Relaxed surfaces of HfNb3C (Pnma)

Miller indices refer to the conventional cell with roughly a = 8.4 Å, b = 3.3 Å, c = 11.3 Å. A slab's termination, or an adsorbate's site, needn't be the most stable one. Unless it was free, the lattice is the bulk crystal's, which may come from another functional.

A (104) slab (16 C, 16 Hf and 48 Nb atoms), relaxed in r2SCAN:
80
Lattice="3.3066 0 0 0 35.6487 0 0 0 25.7672" pbc="T T F"
Nb 0.827 35.386 7.254
Nb 2.48 32.767 7.403
Nb 0.827 3.931 8.18
Nb 2.48 9.323 8.235
Nb 2.48 1.684 8.256
Hf 0.827 29.24 8.446
C 0.827 33.629 8.412
Nb 2.48 6.204 8.772
Hf 2.48 12.056 8.814
C 2.48 16.932 8.815
Nb 0.827 21.248 9.025
Hf 0.827 15.403 9.181
Nb 0.827 18.416 9.217
Nb 2.48 23.274 9.348
Nb 0.827 25.411 9.413
C 0.827 10.438 9.475
Nb 0.827 31.751 9.563
Hf 2.48 34.53 9.716
Nb 0.827 8.007 9.932
C 2.48 29.956 9.957
Nb 2.48 27.514 10.115
Nb 2.48 3.907 10.348
C 0.827 5.642 10.436
Hf 0.827 1.392 10.895
Nb 2.48 17.228 11.008
Nb 2.48 9.898 11.055
C 2.48 25.06 11.096
Nb 0.827 12.12 11.15
Hf 2.48 20.359 11.333
Nb 0.827 29.345 11.473
Nb 2.48 14.237 11.676
Hf 0.827 23.268 11.798
Nb 2.48 31.462 11.896
Hf 2.48 6.688 11.97
C 0.827 18.547 12.037
Nb 0.827 26.479 12.082
Nb 0.827 33.564 12.115
Nb 0.827 4.145 12.412
C 2.48 2.427 12.514
Nb 0.827 16.031 12.875
Nb 2.48 35.604 12.892
C 0.827 13.559 13.253
Nb 2.48 11.842 13.355
Nb 2.48 18.07 13.652
Nb 2.48 25.156 13.685
C 2.48 33.088 13.73
Hf 0.827 9.298 13.797
Nb 0.827 20.172 13.871
Hf 2.48 28.367 13.97
Nb 0.827 1.749 14.092
Nb 2.48 22.29 14.294
Hf 0.827 31.276 14.434
Nb 2.48 3.866 14.617
Nb 0.827 6.088 14.712
C 0.827 26.575 14.671
Nb 0.827 34.407 14.759
Hf 2.48 14.595 14.872
C 2.48 10.344 15.332
Nb 0.827 12.079 15.419
Nb 0.827 24.121 15.652
Nb 2.48 7.979 15.835
C 0.827 21.679 15.81
Hf 0.827 17.105 16.051
Nb 2.48 19.884 16.204
C 2.48 5.548 16.293
Nb 2.48 26.224 16.354
Nb 0.827 28.361 16.419
Hf 2.48 0.583 16.586
Nb 2.48 33.218 16.551
Nb 2.48 30.387 16.742
Hf 0.827 3.93 16.953
Nb 0.827 9.782 16.995
C 0.827 34.703 16.952
Hf 2.48 22.395 17.321
C 2.48 18.006 17.355
Nb 0.827 6.664 17.532
Nb 0.827 14.302 17.512
Nb 2.48 12.055 17.587
Nb 0.827 18.868 18.365
Nb 2.48 16.249 18.513

A (212) slab (20 C, 20 Hf and 60 Nb atoms), relaxed in r2SCAN:
100
Lattice="10.7224 0 0 4.0787 12.5757 0 0 0 25.976" pbc="T T F"
Nb 9.902 9.486 7.618
C 7.867 8.656 7.823
Nb 6.539 6.87 7.931
C 3.384 2.594 8.028
Nb 9.302 6.777 7.975
Nb 0.955 2.589 8.23
Hf 5.36 3.711 8.164
Nb 3.869 7.193 8.179
Nb 10.212 0.265 8.27
Nb 2.321 0.422 8.342
Nb 2.52 4.693 8.251
Hf 12.803 10.313 8.313
Nb 11.889 7.441 8.371
Nb 7.577 0.772 8.491
Nb 4.949 0.936 8.503
Hf 5.578 9.629 8.488
Hf 8.894 3.951 8.753
C 11.066 5.28 8.878
Nb 8.26 10.812 9.012
C 10.709 11.262 8.999
C 5.734 7.68 9.93
Nb 8.015 8.311 9.989
C 1.31 1.406 10.201
Nb 4.534 5.641 10.256
Nb 7.256 5.656 10.321
Hf 3.417 2.658 10.405
Nb 9.635 1.652 10.528
Hf 10.809 9.34 10.505
Nb 11.291 3.708 10.607
Nb 12.64 6.138 10.586
Nb 9.915 6.247 10.632
Nb 4.382 11.762 10.567
Hf 3.436 8.657 10.701
Nb 12.367 11.842 10.657
Hf 6.777 2.773 10.891
Nb 7.029 12.347 10.883
Nb 9.733 12.357 10.886
C 8.986 4.085 11.116
C 8.597 10.292 11.347
Nb 6.29 9.673 11.393
C 3.657 6.602 12.277
Nb 5.952 7.205 12.26
C 9.895 0.246 12.438
Hf 1.35 1.521 12.644
Nb 2.507 4.529 12.7
Nb 5.212 4.547 12.716
Nb 10.576 5.032 12.946
Hf 8.786 8.271 12.875
Nb 7.602 0.598 12.995
Nb 9.238 2.634 12.981
Nb 7.848 5.138 12.958
Nb 13.072 10.67 13.018
Nb 10.343 10.776 13.03
Hf 12.133 7.537 13.101
Hf 4.768 1.712 13.332
Nb 4.984 11.261 13.26
Nb 7.69 11.279 13.276
C 6.946 2.986 13.538
Nb 4.245 8.603 13.716
C 6.54 9.206 13.699
C 12.323 5.516 14.629
Nb 3.907 6.134 14.583
C 11.933 11.723 14.86
Hf 10.063 0.459 15.085
Nb 3.168 3.46 15.093
Nb 11.186 3.451 15.09
Nb 8.552 3.965 15.319
Hf 6.761 7.151 15.275
Nb 11.004 9.561 15.344
Nb 7.206 1.58 15.448
Nb 5.815 4.046 15.409
Nb 8.279 9.67 15.39
Nb 9.628 12.1 15.369
Hf 10.11 6.468 15.471
Hf 2.701 0.574 15.571
Nb 5.663 10.167 15.72
Nb 13.663 10.151 15.655
C 4.808 1.826 15.775
Nb 12.905 7.497 15.987
C 4.463 8.128 16.046
C 10.21 4.546 16.977
Nb 1.937 4.996 16.964
C 9.854 10.528 17.098
Hf 12.025 11.857 17.223
Nb 1.169 2.297 17.473
Nb 9.263 2.461 17.485
Hf 4.619 6.179 17.488
Nb 3.798 2.81 17.634
Nb 9.03 8.366 17.605
Nb 5.163 0.643 17.746
Nb 6.628 2.968 17.706
Hf 8.116 5.495 17.663
Nb 7.677 11.114 17.725
Nb 6.328 8.615 17.797
Hf 4.837 12.097 17.812
C 2.734 0.638 17.948
Nb 3.658 8.938 18.045
Nb 11.617 9.031 18.001
C 2.33 7.152 18.153
Nb 11.018 6.321 18.358

A (100) slab (8 C, 8 Hf and 24 Nb atoms), relaxed in r2SCAN:
40
Lattice="3.3066 0 0 0 11.4478 0 0 0 31.0537" pbc="T T F"
Nb 0.827 5.885 7.35
Nb 2.48 7.948 7.61
Nb 2.48 3.096 8.369
C 0.827 4.434 8.845
Hf 0.827 10.978 8.771
Nb 0.827 8.247 9.696
Hf 2.48 5.648 9.946
C 2.48 10.032 10.22
Nb 0.827 3.165 10.619
Nb 2.48 0.965 10.825
Nb 0.827 10.524 11.736
Nb 2.48 8.249 12.014
C 0.827 1.424 12.529
Nb 2.48 3.183 12.732
Hf 0.827 5.958 12.824
Hf 2.48 0.23 14.033
Nb 0.827 8.9 14.11
C 2.48 7.205 14.265
Nb 0.827 2.541 14.792
Nb 2.48 4.774 15.14
Nb 0.827 6.674 15.914
Nb 2.48 8.906 16.262
C 0.827 4.243 16.789
Nb 2.48 2.548 16.944
Hf 0.827 11.218 17.021
Hf 2.48 5.489 18.23
Nb 0.827 8.265 18.322
C 2.48 10.024 18.525
Nb 0.827 3.199 19.04
Nb 2.48 0.924 19.317
Nb 0.827 10.483 20.229
Nb 2.48 8.283 20.435
C 0.827 1.416 20.834
Hf 0.827 5.8 21.108
Nb 2.48 3.2 21.358
C 2.48 7.014 22.208
Hf 2.48 0.47 22.283
Nb 0.827 8.351 22.685
Nb 0.827 3.5 23.444
Nb 2.48 5.563 23.704

A (311) slab (20 C, 20 Hf and 60 Nb atoms), relaxed in r2SCAN:
100
Lattice="11.9157 0 0 -2.7527 12.7303 0 0 0 25.7018" pbc="T T F"
Nb 9.455 0.92 7.731
Nb 7.894 11.228 8.233
Hf 6.033 0.873 8.265
Nb 3.519 2.308 8.273
Nb 3.573 9.374 8.327
C 2.559 11.362 8.296
Hf -0.789 7.506 8.412
Nb 0.554 12.498 8.488
Nb 0.539 3.459 8.595
Nb 7.394 8.631 8.6
Nb 10.167 4.708 8.751
C 0.613 5.604 8.8
C 10.515 2.248 9.04
Nb 7.694 5.827 9
Nb 4.968 11.422 9.051
Nb 0.878 9.827 9.154
Hf 0.143 0.501 9.375
Hf 4.916 6.779 9.383
C 5.5 9.074 9.533
Nb 8.305 3.047 9.567
Nb 1.898 7.405 9.593
C 4.388 1.065 10.088
Nb 2.402 4.78 10.207
Nb 9.285 0.591 10.284
Hf 5.127 3.505 10.299
Hf -1.849 9.97 10.313
Nb 2.597 11.659 10.469
Nb 2.308 2.098 10.575
C -0.254 8.083 10.568
Nb 9.322 7.061 10.74
Nb -0.305 5.721 10.784
Nb 6.974 10.684 10.782
C 9.425 4.631 10.956
Nb 6.694 1.092 11.178
Hf 11.037 2.791 11.25
Nb 6.789 8.011 11.186
Nb -0.029 12.159 11.235
Hf 4.077 9.19 11.309
C 4.859 11.62 11.455
Nb 7.229 5.374 11.646
Nb 0.992 9.704 11.839
C 3.432 3.503 12.116
Hf 4.117 5.893 12.292
Nb 4.381 1.325 12.43
Nb 8.299 2.964 12.382
Nb 1.422 7.118 12.376
Hf 9.196 12.36 12.439
C -1.09 10.455 12.735
Nb 1.307 4.436 12.773
Nb -1.173 8.079 12.765
Nb 8.774 0.32 12.929
Nb 8.501 9.408 12.937
C 8.418 7.032 12.967
Nb 1.782 1.792 13.32
Nb 5.699 3.432 13.272
Hf 10.048 5.127 13.263
Nb 5.906 10.369 13.326
Hf 3.211 11.594 13.409
C 6.649 1.253 13.586
Nb 6.336 7.782 13.862
Nb 0.099 12.112 14.056
C 2.469 5.867 14.247
Hf 3.251 8.297 14.393
Hf 10.96 1.966 14.452
Nb 3.386 3.665 14.524
Nb 7.357 5.328 14.467
Nb 0.539 9.476 14.516
C 0.656 0.125 14.746
Nb 0.354 6.803 14.919
Nb 7.633 11.765 14.917
Nb -1.994 10.426 14.962
Nb 7.773 2.658 15.126
C 7.582 9.404 15.134
Nb 4.731 5.828 15.233
Hf 4.954 1.251 15.402
Nb 0.796 4.165 15.418
Hf 9.177 7.516 15.389
Nb 4.926 12.706 15.495
C 5.692 3.691 15.614
Nb 1.775 1.71 16.135
Nb 5.43 10.081 16.109
C 1.828 8.412 16.168
Hf 9.938 4.255 16.327
Hf 2.412 10.708 16.319
Nb 6.45 7.66 16.548
C -0.434 2.508 16.662
Nb 2.36 6.064 16.651
Nb -0.366 11.66 16.702
C 6.715 11.883 16.902
Nb 11.829 0.049 16.951
Nb 9.542 1.298 17.107
Nb -0.066 8.855 17.101
Nb 6.773 4.989 17.214
Hf 8.117 9.981 17.29
Nb 6.561 2.448 17.429
Hf 4.048 3.883 17.437
C 4.769 6.124 17.406
Nb 3.755 8.112 17.374
Nb -0.566 6.258 17.469
Nb 0.626 3.837 17.971

A (102) slab (12 C, 12 Hf and 36 Nb atoms), relaxed in r2SCAN with the first 24 atoms held:
60
Lattice="3.3066 0 0 0 20.396 0 0 0 29.0755" pbc="T T F"
Nb 2.48 2.343 12.101
Nb 2.48 19.831 12.053
Nb 2.48 8.782 12.237
Hf 0.827 14.511 12.591
Nb 0.827 10.853 12.88
Nb 2.48 17.089 12.914
Hf 2.48 5.336 13.285
C 0.827 18.739 13.403
C 0.827 3.408 13.453
Nb 0.827 0.799 13.74
Nb 2.48 12.612 14.108
C 2.48 10.002 14.394
C 2.48 15.067 14.444
Hf 0.827 8.075 14.563
Nb 0.827 16.718 14.934
Nb 2.48 2.558 14.967
Hf 2.48 19.296 15.256
Nb 0.827 4.629 15.61
Nb 0.827 11.068 15.746
Nb 0.827 13.975 15.794
Nb 2.48 6.421 16.791
Nb 2.48 9.328 16.838
Nb 2.48 15.767 16.974
Hf 0.827 1.1 17.328
Nb 2.48 1.597 7.683
Nb 0.827 3.605 8.077
Nb 2.48 11.423 8.117
Hf 0.827 7.77 8.211
Nb 0.827 13.971 8.658
Hf 2.48 18.292 8.654
C 0.827 16.763 8.981
Nb 2.48 5.58 9.257
C 0.827 11.935 9.324
C 2.48 2.852 9.607
Hf 0.827 0.965 9.9
C 2.48 7.963 9.883
Nb 0.827 9.813 10.019
Nb 2.48 15.687 10.055
Hf 2.48 12.462 10.807
Nb 0.827 4.031 10.901
Nb 0.827 17.916 10.967
Nb 0.827 6.944 11.12
Nb 0.827 17.841 17.664
Nb 2.48 3.657 17.765
C 0.827 5.406 18.04
Hf 2.48 12.354 17.993
C 0.827 10.456 18.181
Nb 0.827 7.828 18.526
C 2.48 1.622 18.98
Nb 2.48 19.588 18.959
C 2.48 16.911 19.149
Hf 0.827 15.01 19.22
Nb 2.48 9.661 19.707
Hf 2.48 5.783 19.788
Nb 0.827 3.091 19.883
Nb 0.827 11.653 20.35
Nb 0.827 0.71 20.439
Nb 0.827 17.949 20.493
Nb 2.48 13.589 21.234
Nb 2.48 16.102 21.442

A (113) slab (20 C, 20 Hf and 60 Nb atoms), relaxed in r2SCAN:
100
Lattice="9.0647 0 0 3.6185 14.7092 0 0 0 26.7635" pbc="T T F"
Nb 9.933 8.858 7.634
Nb 11.177 11.363 7.863
Nb 4.971 3.967 8.104
C 4.346 1.825 8.342
Nb 2.403 0.701 8.457
Hf 12.205 14.052 8.501
Nb 2.597 3.51 8.569
Nb 5.972 10.138 8.644
Nb 8.473 11.114 8.553
Nb 6.016 12.819 8.659
Nb 9.16 2.669 8.792
Hf 2.513 6.416 8.817
Hf 6.101 7.236 8.768
C 7.98 8.827 8.763
C 9.824 4.932 8.912
Hf 8.726 14.346 8.979
Nb 3.27 9.547 9.185
Nb 6.45 2.116 9.342
C 3.892 11.962 9.254
Nb 7.457 4.613 9.567
Nb 8.821 6.892 9.699
Nb 9.856 9.495 10.182
Nb 3.917 2.143 10.517
C 6.841 14.552 10.485
Hf 10.974 12.155 10.678
Nb 1.336 1.55 10.886
Hf 4.69 5.209 10.919
Nb 7.265 9.144 10.887
Nb 4.747 13.504 10.866
C 8.42 2.964 10.99
C 6.743 6.817 10.957
Nb 4.706 8.159 11.043
Nb 7.871 0.631 11.114
Hf 1.324 4.518 11.135
Nb 4.862 10.911 11.079
Hf 7.631 12.28 11.298
C 2.788 9.884 11.54
Nb 2.084 7.567 11.583
Nb 5.269 0.192 11.817
Nb 6.271 2.768 12.074
Nb 7.616 4.993 12.234
Nb 8.628 7.52 12.542
Nb 2.726 0.177 12.782
C 5.644 12.594 12.869
Hf 9.839 10.166 13.056
Nb 6.021 7.164 13.217
Nb 3.52 11.568 13.262
Nb 3.75 14.322 13.32
C 7.141 0.982 13.376
Hf 9.178 2.542 13.373
Hf 3.506 3.258 13.39
C 5.542 4.818 13.387
Nb 3.486 6.187 13.443
Nb 3.717 8.941 13.502
Nb 10.281 13.345 13.546
Hf 6.463 10.343 13.707
C 10.657 7.915 13.895
Nb 9.957 5.622 13.982
Nb 7.673 12.988 14.222
Nb 5.067 0.806 14.529
Nb 6.412 3.032 14.689
Nb 7.414 5.607 14.947
C 4.449 10.625 15.224
Nb 5.153 12.942 15.18
Hf 8.671 8.229 15.466
Hf 2.294 1.282 15.628
Nb 4.812 5.169 15.649
Nb 2.375 9.598 15.684
Nb 11.596 12.35 15.72
Hf 7.993 0.591 15.845
C 4.263 2.836 15.773
C 9.559 13.692 15.807
Nb 2.283 4.249 15.878
Nb 2.49 7.005 15.898
Nb 9.037 11.365 15.876
Hf 5.327 8.354 16.086
Nb 8.767 3.656 16.247
C 9.461 5.957 16.279
Nb 6.446 11.014 16.582
Nb 7.481 13.616 17.065
Nb 5.226 1.187 17.197
Nb 6.233 3.683 17.422
C 3.344 8.547 17.51
Nb 3.967 10.962 17.579
Hf 7.576 6.163 17.785
C 2.86 0.867 17.852
Hf 4.724 14.093 17.947
Nb 3.523 3.131 17.971
C 8.322 11.682 18.001
Hf 10.2 13.273 17.995
Nb 10.286 7.69 18.105
Nb 10.329 10.37 18.119
Nb 1.021 2.289 18.195
Nb 7.829 9.395 18.211
Nb 10.281 5.098 18.307
Hf 4.097 6.456 18.263
C 8.337 3.974 18.422
Nb 7.712 1.833 18.66
Nb 5.125 9.146 18.9
Nb 6.368 11.651 19.129

A (101) slab (8 C, 8 Hf and 24 Nb atoms), relaxed in r2SCAN:
40
Lattice="3.3066 0 0 0 14.2228 0 0 0 27.7919" pbc="T T F"
Nb 0.827 6.043 7.583
Nb 0.827 13.79 8.052
Hf 0.827 3.307 8.375
Hf 0.827 9.784 8.585
C 2.48 5.034 8.872
Nb 2.48 7.518 9.201
Nb 2.48 12.205 9.449
Nb 2.48 0.883 9.607
Nb 0.827 5.656 10.404
C 2.48 9.746 10.359
C 0.827 13.605 10.481
Nb 2.48 3.628 10.832
Nb 0.827 8.294 11.314
Nb 0.827 11.224 11.267
Nb 0.827 1.59 11.701
C 0.827 4.107 12.447
Hf 2.48 13.544 12.48
Nb 2.48 9.732 12.931
Hf 2.48 5.995 12.965
Nb 2.48 2.757 13.558
Nb 0.827 11.466 14.234
Hf 0.827 8.228 14.827
Nb 0.827 4.49 14.861
Hf 0.827 0.679 15.312
C 2.48 10.115 15.345
Nb 2.48 12.633 16.091
Nb 2.48 2.999 16.524
Nb 2.48 5.929 16.478
Nb 0.827 10.595 16.96
C 2.48 0.618 17.311
C 0.827 4.477 17.433
Nb 2.48 8.567 17.388
Nb 0.827 13.34 18.185
Nb 0.827 2.017 18.343
Nb 0.827 6.704 18.591
C 0.827 9.189 18.92
Hf 2.48 4.439 19.207
Hf 2.48 10.916 19.417
Nb 2.48 0.433 19.74
Nb 2.48 8.18 20.209

A (213) slab (20 C, 20 Hf and 60 Nb atoms), relaxed in r2SCAN:
100
Lattice="10.7224 0 0 -4.6043 13.8572 0 0 0 25.4236" pbc="T T F"
Nb 4.462 7.706 7.63
Nb 0.611 9.67 7.644
Nb -2.167 9.751 7.594
Nb 1.198 12.376 7.708
C -0.867 11.531 7.777
Nb 5.869 10.097 7.876
Hf 0.342 6.834 7.987
Nb 3.16 10.243 8.178
C 2.302 8.05 8.32
Hf 4.096 13.069 8.535
Hf -3.112 12.377 8.586
Nb -0.497 1.641 8.903
Nb 2.303 1.829 9.008
C 3.397 3.944 9.081
Nb 7.582 2.151 9.206
Nb 4.943 2.259 9.205
Nb 0.917 3.982 9.211
Hf 5.361 5.126 9.27
Nb -0.45 13.416 9.314
C 6.608 0.025 9.366
Nb 2.574 6.044 9.5
Nb 6.575 8.111 9.57
Nb -1.405 8.15 9.734
C -2.963 10.204 9.665
Hf 8.93 5.24 9.949
Nb -0.693 10.804 9.852
Nb 3.96 8.507 10.045
Nb 1.25 8.671 10.231
C 0.332 6.512 10.288
Hf 5.482 10.992 10.608
Hf 2.105 11.74 10.551
Nb 0.285 0.231 11.028
C 1.302 2.467 11.032
Nb 8.263 0.321 11.103
Nb 2.929 0.756 11.412
Nb 5.626 0.773 11.387
Nb 9.645 2.662 11.407
Hf 3.402 3.652 11.409
Nb -2.418 11.898 11.472
C -0.116 12.534 11.533
Nb 0.574 4.655 11.779
Nb 4.575 6.541 11.802
Nb 7.275 6.6 11.845
C 5.702 8.679 11.761
Nb -2.748 9.304 11.85
Hf 6.773 3.677 11.878
Nb 1.939 6.973 12.165
Nb -0.799 7.17 12.251
C 9.019 4.942 12.387
Hf 3.467 9.442 12.729
Hf 0.086 10.282 12.695
C 9.861 0.925 13.036
Nb 4.353 12.554 13.172
Nb 1.615 12.751 13.258
Hf 1.385 2.189 13.546
Nb 7.583 1.211 13.644
Nb 6.301 10.42 13.574
Nb -3.722 13.123 13.578
Nb -1.022 13.183 13.622
C -2.149 11.044 13.663
C 3.669 7.189 13.89
Hf 4.756 2.215 14.015
Nb 9.235 3.205 14.016
Nb 2.531 5.094 14.037
Nb 5.229 5.111 14.012
Nb 5.971 7.826 13.952
Nb -0.106 5.546 14.32
C 6.855 3.4 14.392
Nb 7.872 5.635 14.396
Hf -1.929 8.732 14.815
Hf 1.448 7.984 14.873
C 3.221 13.211 15.135
Nb 2.303 11.052 15.192
Nb -0.407 11.217 15.379
Hf 9.95 0.626 15.475
Nb 4.246 8.92 15.571
Nb 4.958 11.574 15.689
C 6.516 9.519 15.758
Nb -3.022 11.612 15.853
Nb 0.979 13.679 15.923
C 1.55 5.841 16.058
Nb 4.003 6.307 16.11
Hf 2.796 0.741 16.153
Nb 7.241 1.884 16.212
Nb 3.215 3.607 16.218
Nb 0.575 3.715 16.217
C 4.76 1.923 16.342
Nb 5.855 4.038 16.416
Nb 8.655 4.225 16.521
Hf 6.665 7.346 16.838
Hf -0.542 6.655 16.889
C 1.251 11.673 17.104
Nb 0.393 9.48 17.246
Hf 3.211 12.89 17.437
Nb -2.315 9.627 17.548
C 4.42 8.192 17.646
Nb 2.355 7.347 17.716
Nb 5.72 9.972 17.829
Nb 2.942 10.053 17.78
Nb -0.909 12.018 17.793

A (301) slab (16 C, 16 Hf and 48 Nb atoms), relaxed in r2SCAN with the first 26 atoms held:
80
Lattice="3.3066 0 0 0 35.3652 0 0 0 25.9391" pbc="T T F"
C 0.827 11.822 11.081
C 2.48 17.802 11.429
Nb 0.827 1.88 11.465
Nb 2.48 7.223 11.742
C 0.827 26.666 11.778
C 2.48 32.646 12.126
Nb 2.48 25.021 12.333
Nb 2.48 35.172 12.344
Nb 0.827 30.931 12.397
Hf 2.48 10.994 12.829
Nb 2.48 15.664 12.793
Hf 2.48 28.211 12.944
Hf 0.827 5.14 12.995
Nb 0.827 13.42 12.975
Nb 2.48 19.931 12.964
Nb 0.827 17.687 13.147
Hf 0.827 22.357 13.11
Nb 2.48 2.42 13.542
Nb 0.827 8.33 13.606
Nb 0.827 33.544 13.595
C 0.827 0.705 13.813
C 2.48 6.685 14.161
Nb 0.827 26.128 14.197
C 0.827 15.549 14.51
Nb 2.48 31.471 14.474
C 2.48 21.529 14.858
Nb 2.48 6.296 7.612
Hf 0.827 27.286 7.734
Nb 0.827 4.126 7.819
Hf 0.827 8.832 7.86
Nb 0.827 21.092 7.856
Nb 0.827 30.149 8.02
Nb 2.48 24.215 8.059
Nb 2.48 19.141 8.667
Nb 0.827 12.891 8.844
C 0.827 22.938 8.825
C 2.48 28.79 8.809
Nb 2.48 1.233 9.385
C 0.827 2.679 9.365
C 2.48 8.261 9.45
Nb 2.48 10.899 9.533
Nb 0.827 6.549 9.702
Nb 2.48 26.774 10.082
Nb 2.48 31.027 10.125
Hf 2.48 22.05 10.242
Hf 2.48 4.082 10.319
Hf 0.827 16.449 10.348
Nb 0.827 24.589 10.264
Nb 0.827 28.829 10.471
Hf 0.827 33.484 10.481
Nb 0.827 19.478 10.709
Nb 0.827 9.288 10.832
Nb 2.48 13.546 10.763
Nb 2.48 24.063 15.107
Nb 2.48 13.873 15.23
Nb 0.827 19.805 15.176
Nb 2.48 4.522 15.468
Hf 2.48 35.232 15.458
Hf 2.48 16.902 15.591
Hf 0.827 29.269 15.62
Nb 2.48 8.762 15.675
Hf 0.827 11.301 15.697
Nb 0.827 2.324 15.814
Nb 0.827 6.577 15.857
Nb 2.48 26.801 16.237
Nb 0.827 22.452 16.406
C 0.827 25.09 16.489
C 2.48 30.672 16.574
Nb 0.827 32.118 16.555
C 0.827 4.561 17.13
C 2.48 10.413 17.114
Nb 2.48 20.46 17.095
Nb 0.827 14.209 17.273
Nb 2.48 3.202 17.919
Nb 0.827 9.136 17.88
Nb 2.48 12.259 18.084
Hf 2.48 24.518 18.079
Nb 2.48 29.224 18.12
Hf 2.48 6.065 18.205
Nb 0.827 27.055 18.327

A (105) slab (20 C, 20 Hf and 60 Nb atoms), relaxed in r2SCAN:
100
Lattice="3.3066 0 0 0 43.7259 0 0 0 25.0925" pbc="T T F"
Nb 0.827 18.767 7.451
Nb 2.48 16.205 7.736
Nb 2.48 28.454 7.824
Nb 0.827 40.318 7.787
Nb 0.827 0.766 7.88
C 2.48 36.04 7.916
Nb 0.827 7.147 7.979
Hf 2.48 9.758 7.981
Nb 2.48 42.35 7.972
Nb 0.827 23.025 8.103
Hf 2.48 31.217 8.225
Nb 0.827 37.553 8.195
Nb 2.48 20.8 8.312
Nb 2.48 2.885 8.377
C 2.48 5.78 8.416
Hf 0.827 34.541 8.387
Nb 2.48 25.37 8.556
C 0.827 17.091 8.731
Hf 0.827 12.609 9.034
C 0.827 29.647 8.995
C 2.48 0.621 9.536
Nb 0.827 4.885 9.616
Nb 0.827 27.25 9.6
Nb 0.827 15.281 9.977
Hf 2.48 18.087 9.969
Nb 2.48 36.503 10.079
Hf 2.48 39.634 10.178
Nb 2.48 23.185 10.261
C 0.827 24.932 10.262
Nb 0.827 2.105 10.43
Nb 2.48 7.009 10.375
Nb 0.827 9.118 10.361
Hf 0.827 42.565 10.409
C 2.48 13.565 10.527
Nb 2.48 29.212 10.603
Nb 0.827 31.438 10.559
Nb 2.48 11.22 11.022
Hf 0.827 20.706 10.963
Nb 2.48 33.58 10.962
C 0.827 37.889 11.027
Hf 2.48 26.07 11.72
Nb 0.827 35.448 12.031
Nb 2.48 0.855 12.071
C 2.48 8.859 12.073
Nb 0.827 13.134 12.114
Hf 2.48 4.07 12.279
Nb 2.48 15.239 12.348
Nb 0.827 23.56 12.307
Nb 0.827 17.342 12.425
C 2.48 21.857 12.513
C 0.827 33.012 12.579
Nb 2.48 37.527 12.667
Nb 0.827 39.63 12.744
Hf 0.827 7.073 12.814
Nb 2.48 31.309 12.785
C 0.827 2.284 13.019
Nb 0.827 10.288 13.022
Nb 2.48 41.734 12.978
Nb 2.48 19.421 13.062
Hf 0.827 28.799 13.373
C 2.48 16.98 14.066
Nb 0.827 21.289 14.131
Hf 2.48 34.163 14.13
Nb 0.827 43.649 14.07
Nb 2.48 23.431 14.533
Nb 0.827 25.657 14.489
C 0.827 41.304 14.565
Nb 2.48 2.025 14.731
Nb 0.827 4.134 14.717
Nb 2.48 9.038 14.663
Hf 2.48 12.304 14.683
C 2.48 29.936 14.83
Nb 0.827 31.683 14.832
Hf 0.827 15.235 14.915
Nb 0.827 18.366 15.013
Hf 0.827 36.782 15.123
Nb 2.48 39.588 15.115
Nb 2.48 6.258 15.477
Nb 2.48 27.619 15.493
C 0.827 10.522 15.557
C 2.48 25.221 16.097
Hf 2.48 42.26 16.059
C 2.48 37.777 16.362
Nb 0.827 29.499 16.537
C 0.827 5.363 16.676
Nb 0.827 8.258 16.716
Hf 2.48 20.327 16.705
Nb 0.827 34.069 16.781
Nb 2.48 17.316 16.898
Hf 0.827 23.652 16.867
Nb 2.48 31.844 16.989
Hf 0.827 1.385 17.111
Nb 2.48 3.996 17.114
Nb 0.827 12.519 17.121
Nb 2.48 10.377 17.213
C 0.827 18.829 17.177
Nb 2.48 14.551 17.306
Nb 0.827 26.415 17.268
Nb 0.827 38.664 17.356
Nb 2.48 36.102 17.642

A (001) slab (4 C, 4 Hf and 12 Nb atoms), relaxed in r2SCAN:
20
Lattice="3.3066 0 0 0 8.4402 0 0 0 25.9683" pbc="T T F"
Hf 2.48 2.297 7.833
Nb 2.48 8.074 8.186
C 0.827 1.102 9.001
Nb 2.48 5.507 9.635
Nb 0.827 3.303 9.898
Nb 0.827 7.503 10.289
Nb 2.48 1.202 10.652
C 0.827 5.386 11.453
Nb 2.48 3.8 12.039
Hf 2.48 6.889 12.594
Hf 0.827 1.551 13.374
Nb 0.827 4.64 13.929
C 2.48 3.054 14.515
Nb 0.827 7.238 15.316
Nb 2.48 0.937 15.679
Nb 2.48 5.137 16.07
Nb 0.827 2.933 16.334
C 2.48 7.338 16.967
Nb 0.827 0.366 17.783
Hf 0.827 6.143 18.135
